Crystal record: Cs2TiPCl (P-6m2)

The formula and the starting structure were drawn at random, so another structure may well be more stable.

The geometry is from PBEsol (VASP, 450 eV cutoff) under symmetry constraints. Values from the machine-learned potential SevenNet-0 follow a separate relaxation.

Computing times, on virtual CPUs of a shared Intel Xeon server
Method | k-points | One run
PBEsol (VASP) | 10×10×3 | 2 min on 1 CPU
r2SCAN (VASP) | 10×10×3 | 14 min on 1 CPU
HSE06 (VASP) | 6×6×2 | 7 min on 16 CPUs
SevenNet-0 | n/a | under 1 s on 1 CPU
One run is the wall time to compute the 5-atom cell from scratch, at fixed geometry with those k-points, plus any analysis of its bands, orbitals and charges, which differs between methods.

PBEsol: This metal's phonons change too much with the k-mesh or smearing to give. The formation energy's elemental references include orthorhombic P. The density of states is a broadened average over interpolated bands, and can be 20% or more from the value at the Fermi level itself. Bulk Cs2TiPCl was computed with parallel spins. At its relaxed geometry under PBEsol, the lower of two antiparallel starts ends within 15 meV per magnetic atom, so the true order is left open.

The crystal is hexagonal (P-6m2). Its primitive cell in extended XYZ format, in Å:
5
Lattice="4.2521 0 0 -2.126 3.6824 0 0 0 11.4235" pbc="T T T"
P 0 0 5.712
Cl 0 2.455 0
Ti 2.126 1.227 5.712
Cs 0 0 9.161
Cs 0 0 2.263

Property | PBEsol | SevenNet-0
Formation energy (eV/atom) | −0.778 | −0.819
Spin moment per atom (μB) | 0.38 | n/a
Volume per atom (Å³) | 35.77 | 37.64
Bulk modulus (GPa) | n/a | 21
Density of states at E_F (states/eV per atom) | 0.55 | n/a

It has no band gap in PBEsol, and the states at the Fermi level are mainly Ti d.

At 0 K, PBEsol finds a vibration that is very soft or unstable.